Relaxed structures: Fm-3m Cu(100) on C2/m Ta2Te3(20-1)

12 cells of Cu(100) on 2 of Ta2Te3(20-1), with [001] along [010]; the film is strained by −1.4% and −4.1% in the plane and +3.4% along its normal. The learned potential PET-MAD placed the film on the substrate, for up to three pairs of terminations. DFT then relaxed up to 6 Å on each side of the interface, with the rest of the substrate held and the rest of the film rigid, and the same atoms of each slab alone.

The interface (84 Cu, 16 Ta and 24 Te atoms), relaxed in r2SCAN+rVV10:
124
Lattice="3.5191 0 0 0 20.5404 0 0 0 38.4" pbc="T T F"
Te 0.001 6.801 6.685
Te 1.76 17.072 6.685
Te 1.755 10.087 7.443
Te 3.515 20.357 7.443
Te 1.76 3.224 7.523
Te 0 13.494 7.523
Ta 1.757 5.849 8.631
Ta 3.517 16.119 8.631
Ta 3.517 8.402 8.98
Ta 1.758 18.672 8.98
Ta 1.752 1.071 9.351
Ta 3.511 11.341 9.351
Ta 3.517 3.633 9.665
Ta 1.758 13.903 9.665
Te 0.001 6.244 10.769
Te 1.761 16.514 10.769
Te 1.754 9.655 10.886
Te 3.514 19.925 10.886
Te 1.76 2.702 11.61
Te 0 12.972 11.61
Te 1.76 7.185 14.031
Te 0 17.455 14.031
Te 1.76 0.158 14.734
Te 3.498 3.608 14.742
Te 3.518 10.429 14.733
Te 1.78 13.878 14.742
Ta 3.508 6.275 15.998
Ta 1.771 16.545 15.998
Ta 1.761 8.768 16.321
Ta 3.518 19.039 16.323
Ta 0.005 1.471 16.572
Ta 1.754 11.74 16.572
Ta 1.739 4.09 16.831
Ta 0.021 14.359 16.832
Te 1.739 6.647 18.178
Te 3.513 10.101 18.193
Te 0.021 16.916 18.179
Te 1.766 20.373 18.194
Te 3.487 3.158 18.739
Te 1.792 13.426 18.74
Cu 0.929 7.456 20.744
Cu 2.691 9.193 20.74
Cu 0.852 17.727 20.746
Cu 2.609 19.461 20.742
Cu 0.9 0.607 20.805
Cu 2.665 5.784 20.832
Cu 0.881 10.88 20.805
Cu 2.635 16.055 20.831
Cu 2.659 2.306 20.995
Cu 0.899 4.063 20.964
Cu 2.642 12.579 20.995
Cu 0.882 14.336 20.966
Cu 2.676 7.501 22.616
Cu 0.918 9.159 22.61
Cu 2.625 17.771 22.617
Cu 0.863 19.429 22.612
Cu 2.657 0.576 22.68
Cu 0.907 2.302 22.735
Cu 2.643 4.082 22.733
Cu 0.896 5.796 22.669
Cu 2.643 10.847 22.679
Cu 0.874 12.573 22.736
Cu 2.657 14.353 22.734
Cu 0.885 16.067 22.67
Cu 0.893 0.589 24.534
Cu 2.657 2.324 24.542
Cu 0.886 4.059 24.544
Cu 2.654 5.794 24.532
Cu 0.899 7.484 24.512
Cu 2.659 9.168 24.52
Cu 0.888 10.859 24.534
Cu 2.643 12.594 24.542
Cu 0.895 14.329 24.544
Cu 2.646 16.064 24.532
Cu 0.882 17.753 24.513
Cu 2.641 19.438 24.521
Cu 2.65 0.623 26.38
Cu 0.891 2.335 26.38
Cu 2.65 4.047 26.38
Cu 0.891 5.758 26.38
Cu 2.65 7.47 26.38
Cu 0.891 9.182 26.38
Cu 2.65 10.894 26.38
Cu 0.891 12.605 26.38
Cu 2.65 14.317 26.38
Cu 0.891 16.029 26.38
Cu 2.65 17.74 26.38
Cu 0.891 19.452 26.38
Cu 0.891 0.624 28.2
Cu 2.651 2.336 28.2
Cu 0.891 4.047 28.2
Cu 2.651 5.759 28.2
Cu 0.891 7.471 28.2
Cu 2.651 9.182 28.2
Cu 0.891 10.894 28.2
Cu 2.651 12.606 28.2
Cu 0.891 14.318 28.2
Cu 2.651 16.029 28.2
Cu 0.891 17.741 28.2
Cu 2.651 19.453 28.2
Cu 2.648 0.623 30.033
Cu 0.889 2.335 30.033
Cu 2.648 4.046 30.033
Cu 0.889 5.758 30.033
Cu 2.648 7.47 30.033
Cu 0.889 9.181 30.033
Cu 2.648 10.893 30.033
Cu 0.889 12.605 30.033
Cu 2.648 14.317 30.033
Cu 0.889 16.028 30.033
Cu 2.648 17.74 30.033
Cu 0.889 19.452 30.033
Cu 0.889 0.622 31.818
Cu 2.648 2.334 31.818
Cu 0.889 4.046 31.818
Cu 2.648 5.757 31.818
Cu 0.889 7.469 31.818
Cu 2.648 9.181 31.818
Cu 0.889 10.893 31.818
Cu 2.648 12.604 31.818
Cu 0.889 14.316 31.818
Cu 2.648 16.028 31.818
Cu 0.889 17.739 31.818
Cu 2.648 19.451 31.818

The slab of C2/m Ta2Te3(20-1) alone (16 Ta and 24 Te atoms), relaxed in r2SCAN+rVV10:
40
Lattice="3.5191 0 0 0 20.5404 0 0 0 25.6" pbc="T T F"
Te 0.001 6.801 6.667
Te 1.76 17.072 6.667
Te 1.755 10.087 7.425
Te 3.515 20.357 7.425
Te 1.76 3.224 7.505
Te 0 13.494 7.505
Ta 1.757 5.849 8.613
Ta 3.517 16.119 8.613
Ta 3.517 8.402 8.962
Ta 1.758 18.672 8.962
Ta 1.752 1.071 9.333
Ta 3.511 11.341 9.333
Ta 3.517 3.633 9.646
Ta 1.758 13.903 9.646
Te 0.001 6.244 10.751
Te 1.761 16.514 10.751
Te 1.754 9.655 10.867
Te 3.514 19.925 10.867
Te 1.76 2.702 11.591
Te 0 12.972 11.591
Te 1.76 7.185 14.013
Te 0 17.455 14.013
Te 1.76 0.216 14.714
Te 0 10.487 14.714
Te 3.519 3.661 14.792
Te 1.759 13.932 14.792
Ta 0 6.287 15.975
Ta 1.759 16.557 15.975
Ta 1.759 8.796 16.257
Ta 0 19.066 16.256
Ta 0 1.536 16.583
Ta 1.76 11.806 16.582
Ta 1.76 4.027 16.915
Ta 0 14.297 16.916
Te 1.759 6.698 18.095
Te 0 10.107 18.131
Te 0 16.969 18.095
Te 1.759 20.378 18.131
Te 3.518 3.11 18.876
Te 1.759 13.38 18.876

The strained slab of Fm-3m Cu(100) alone (84 Cu atoms), relaxed in r2SCAN+rVV10:
84
Lattice="3.5191 0 0 0 20.5404 0 0 0 24" pbc="T T F"
Cu 0.894 0.624 6.499
Cu 2.653 2.336 6.499
Cu 0.893 4.048 6.499
Cu 2.653 5.759 6.499
Cu 0.893 7.471 6.499
Cu 2.653 9.183 6.499
Cu 0.893 10.895 6.498
Cu 2.653 12.606 6.499
Cu 0.893 14.318 6.499
Cu 2.653 16.029 6.498
Cu 0.893 17.741 6.498
Cu 2.653 19.453 6.498
Cu 2.653 0.624 8.298
Cu 0.894 2.336 8.298
Cu 2.653 4.048 8.298
Cu 0.894 5.759 8.298
Cu 2.653 7.471 8.298
Cu 0.894 9.183 8.298
Cu 2.653 10.895 8.298
Cu 0.893 12.606 8.298
Cu 2.653 14.318 8.298
Cu 0.893 16.03 8.298
Cu 2.653 17.741 8.298
Cu 0.894 19.453 8.298
Cu 0.894 0.624 10.15
Cu 2.653 2.336 10.15
Cu 0.894 4.048 10.15
Cu 2.653 5.76 10.15
Cu 0.894 7.471 10.15
Cu 2.653 9.183 10.15
Cu 0.894 10.895 10.15
Cu 2.653 12.606 10.15
Cu 0.894 14.318 10.15
Cu 2.653 16.03 10.15
Cu 0.894 17.741 10.15
Cu 2.653 19.453 10.15
Cu 2.654 0.624 12.002
Cu 0.894 2.336 12.002
Cu 2.654 4.048 12.002
Cu 0.894 5.76 12.002
Cu 2.654 7.471 12.002
Cu 0.894 9.183 12.002
Cu 2.654 10.895 12.002
Cu 0.894 12.606 12.002
Cu 2.654 14.318 12.002
Cu 0.894 16.03 12.002
Cu 2.654 17.741 12.002
Cu 0.894 19.453 12.002
Cu 0.895 0.625 13.821
Cu 2.654 2.337 13.821
Cu 0.895 4.048 13.821
Cu 2.654 5.76 13.821
Cu 0.895 7.472 13.821
Cu 2.654 9.184 13.821
Cu 0.895 10.895 13.821
Cu 2.654 12.607 13.821
Cu 0.895 14.319 13.821
Cu 2.654 16.03 13.821
Cu 0.895 17.742 13.821
Cu 2.654 19.454 13.821
Cu 2.652 0.624 15.654
Cu 0.892 2.336 15.654
Cu 2.652 4.047 15.654
Cu 0.892 5.759 15.654
Cu 2.652 7.471 15.654
Cu 0.892 9.182 15.654
Cu 2.652 10.894 15.654
Cu 0.892 12.606 15.654
Cu 2.652 14.318 15.654
Cu 0.892 16.029 15.654
Cu 2.652 17.741 15.654
Cu 0.892 19.453 15.654
Cu 0.892 0.623 17.44
Cu 2.652 2.335 17.44
Cu 0.892 4.047 17.44
Cu 2.652 5.759 17.44
Cu 0.892 7.47 17.44
Cu 2.652 9.182 17.44
Cu 0.892 10.894 17.44
Cu 2.652 12.605 17.44
Cu 0.892 14.317 17.44
Cu 2.652 16.029 17.44
Cu 0.892 17.74 17.44
Cu 2.652 19.452 17.44
